Relaxed structures: R-3m Bi2Te2Se(0001) on R-3c Al2O3(0001)

4 cells of Bi2Te2Se(0001) on 3 of Al2O3(0001), with [11-20] along [10-10]; the film is strained by −4.5% and −4.5% in the plane and +5.9% along its normal. The learned potential PET-MAD placed the film on the substrate, for up to three pairs of terminations. DFT then relaxed up to 6 Å on each side of the interface, with the rest of the substrate held and the rest of the film rigid, and the same atoms of each slab alone.

The interface (48 Al, 24 Bi, 72 O, 12 Se and 24 Te atoms), relaxed in r2SCAN+rVV10:
180
Lattice="0 8.2256 0 -7.1236 -4.1128 0 0 0 61.44" pbc="T T F"
Al -2.374 -1.37 6.815
Al -4.748 2.742 6.815
Al 0.001 2.742 6.815
O -6.32 -2.845 7.008
O -4.053 -1.332 7.007
O -6.249 0.062 7.007
O -1.5 0.062 7.007
O -3.945 1.268 7.008
O -6.427 2.781 7.007
O -1.678 2.781 7.007
O -3.874 4.175 7.007
O -1.571 5.381 7.008
Al -2.374 1.37 7.89
Al -4.749 5.483 7.89
Al 0 5.483 7.89
Al -4.749 0 8.153
Al 0 0 8.153
Al -2.374 4.112 8.153
O -5.489 -1.463 9.154
O -3.112 0.089 9.154
O -5.646 1.371 9.155
O -0.896 1.371 9.155
O -3.115 2.649 9.154
O -5.486 4.202 9.154
O -0.737 4.202 9.154
O -3.271 5.484 9.155
O -0.74 6.762 9.154
Al -4.749 2.741 10.029
Al 0 2.741 10.029
Al -2.374 6.854 10.029
Al -4.749 -2.742 10.486
Al -2.375 1.371 10.486
Al 0 5.484 10.486
O -6.396 -2.631 11.331
O -3.829 -1.371 11.331
O -6.396 -0.111 11.331
O -1.647 -0.111 11.331
O -4.022 1.482 11.331
O -6.203 2.742 11.331
O -1.454 2.742 11.331
O -4.022 4.001 11.331
O -1.647 5.595 11.331
Al -4.749 0 12.169
Al 0 0 12.169
Al -2.374 4.113 12.169
Al -2.374 -1.371 12.652
Al -4.749 2.742 12.652
Al 0 2.742 12.652
O -5.476 -1.259 13.49
O -3.295 0 13.49
O -5.476 1.26 13.49
O -0.727 1.259 13.49
O -3.102 2.853 13.49
O -5.669 4.113 13.49
O -0.92 4.113 13.49
O -3.102 5.372 13.49
O -0.727 6.966 13.49
Al -4.749 -2.742 14.328
Al -2.374 1.371 14.328
Al 0 5.484 14.328
Al -4.749 0 14.811
Al 0 0 14.811
Al -2.374 4.113 14.811
O -6.203 -2.742 15.649
O -4.022 -1.482 15.649
O -6.396 0.111 15.649
O -1.647 0.111 15.649
O -3.829 1.371 15.649
O -6.396 2.63 15.649
O -1.647 2.631 15.649
O -4.022 4.224 15.649
O -1.454 5.484 15.649
Al -2.374 -1.371 16.487
Al -4.749 2.742 16.487
Al 0 2.742 16.487
Al -4.749 -2.742 16.97
Al -2.374 1.371 16.97
Al 0 5.484 16.97
O -5.669 -1.371 17.808
O -3.102 -0.111 17.808
O -5.476 1.482 17.808
O -0.727 1.482 17.808
O -3.295 2.742 17.808
O -5.476 4.001 17.808
O -0.727 4.001 17.808
O -3.102 5.595 17.808
O -0.92 6.855 17.808
Al -2.375 4.113 18.648
Al -4.746 0.001 18.651
Al -0.003 -0.001 18.651
Al -7.12 -1.37 19.109
Al -4.751 2.744 19.119
Al -2.376 6.852 19.119
O -6.38 -2.83 19.991
O -4.019 -1.279 19.982
O -6.23 -0.002 20.001
O -1.47 -0.001 19.975
O -4.013 1.272 19.969
O -6.392 2.835 19.99
O -1.63 2.838 19.977
O -3.849 4.123 19.976
O -1.63 5.39 19.987
Al -2.377 1.369 20.957
Al -4.743 5.482 20.986
Al 0 5.492 20.993
Al -4.746 0.011 21.245
Al -2.374 4.119 21.236
Al -0.001 8.216 21.247
O -5.434 -1.402 22.148
O -3.172 0.109 22.11
O -5.614 1.322 22.148
O -0.88 1.306 22.113
O -3.07 2.699 22.092
O -5.557 4.21 22.143
O -0.806 4.212 22.142
O -3.243 5.418 22.139
O -0.713 6.819 22.155
Al -7.119 -1.378 22.303
Al -2.392 -1.365 22.421
Al -4.733 2.751 22.429
Te -3.61 -0.975 25.195
Te -0.032 1.105 25.206
Te -3.639 3.172 25.206
Te -0.048 5.23 25.21
Bi -2.422 1.094 26.987
Bi -6.042 -0.946 27.079
Bi -5.963 3.152 27.078
Bi -2.401 5.268 27.063
Se -4.795 1.123 29.001
Se -1.212 3.153 28.972
Se -4.798 5.226 29.019
Se -1.266 7.272 28.973
Bi -3.607 -0.938 30.927
Bi -0.046 1.119 30.927
Bi -3.607 3.175 30.927
Bi -0.046 5.231 30.927
Te -5.983 -0.941 32.777
Te -2.421 1.115 32.777
Te -5.983 3.172 32.777
Te -2.421 5.228 32.777
Te -4.793 1.121 36.117
Te -1.231 3.177 36.117
Te -4.793 5.234 36.117
Te -1.231 7.29 36.117
Bi -3.604 -0.935 37.966
Bi -0.042 1.121 37.966
Bi -3.604 3.178 37.966
Bi -0.042 5.234 37.966
Se -5.981 -0.938 39.911
Se -2.419 1.118 39.911
Se -5.981 3.174 39.911
Se -2.419 5.231 39.911
Bi -4.795 1.119 41.854
Bi -1.233 3.175 41.854
Bi -4.795 5.231 41.854
Bi -1.233 7.288 41.854
Te -3.608 -0.941 43.704
Te -0.047 1.115 43.704
Te -3.608 3.172 43.704
Te -0.047 5.228 43.704
Te -5.98 -0.936 47.044
Te -2.418 1.121 47.044
Te -5.98 3.177 47.044
Te -2.418 5.234 47.044
Bi -4.791 1.121 48.892
Bi -1.229 3.178 48.892
Bi -4.791 5.234 48.892
Bi -1.229 7.29 48.892
Se -3.603 -0.938 50.829
Se -0.041 1.118 50.829
Se -3.603 3.175 50.829
Se -0.041 5.231 50.829
Bi -5.978 -0.935 52.773
Bi -2.416 1.121 52.773
Bi -5.978 3.177 52.773
Bi -2.416 5.234 52.773
Te -4.79 1.117 54.621
Te -1.228 3.174 54.621
Te -4.79 5.23 54.621
Te -1.228 7.286 54.621

The strained slab of R-3m Bi2Te2Se(0001) alone (24 Bi, 12 Se and 24 Te atoms), relaxed in r2SCAN+rVV10:
60
Lattice="0 8.2256 0 -7.1236 -4.1128 0 0 0 43.2" pbc="T T F"
Te -3.614 -0.933 6.901
Te -0.053 1.123 6.901
Te -3.614 3.18 6.901
Te -0.052 5.237 6.901
Bi -5.985 -0.926 8.74
Bi -2.424 1.13 8.74
Bi -5.985 3.187 8.74
Bi -2.423 5.243 8.741
Se -4.801 1.125 10.678
Se -1.239 3.181 10.678
Se -4.801 5.238 10.678
Se -1.239 7.295 10.679
Bi -3.611 -0.925 12.615
Bi -0.049 1.131 12.615
Bi -3.611 3.188 12.615
Bi -0.049 5.244 12.615
Te -5.986 -0.928 14.465
Te -2.424 1.128 14.465
Te -5.986 3.184 14.465
Te -2.424 5.241 14.465
Te -4.796 1.133 17.805
Te -1.234 3.19 17.805
Te -4.796 5.246 17.805
Te -1.234 7.302 17.805
Bi -3.607 -0.923 19.653
Bi -0.045 1.134 19.653
Bi -3.607 3.19 19.653
Bi -0.045 5.247 19.653
Se -5.984 -0.926 21.598
Se -2.422 1.13 21.598
Se -5.984 3.187 21.598
Se -2.422 5.243 21.598
Bi -4.798 1.131 23.541
Bi -1.236 3.188 23.541
Bi -4.798 5.244 23.541
Bi -1.236 7.3 23.541
Te -3.612 -0.928 25.392
Te -0.05 1.128 25.392
Te -3.612 3.184 25.392
Te -0.05 5.241 25.392
Te -5.983 -0.923 28.732
Te -2.421 1.133 28.732
Te -5.983 3.19 28.732
Te -2.421 5.246 28.732
Bi -4.794 1.134 30.58
Bi -1.232 3.19 30.58
Bi -4.794 5.247 30.58
Bi -1.232 7.303 30.58
Se -3.606 -0.926 32.517
Se -0.044 1.131 32.517
Se -3.606 3.187 32.517
Se -0.044 5.244 32.517
Bi -5.981 -0.923 34.461
Bi -2.419 1.133 34.461
Bi -5.981 3.19 34.461
Bi -2.419 5.246 34.461
Te -4.793 1.13 36.309
Te -1.231 3.186 36.309
Te -4.793 5.242 36.309
Te -1.231 7.299 36.309
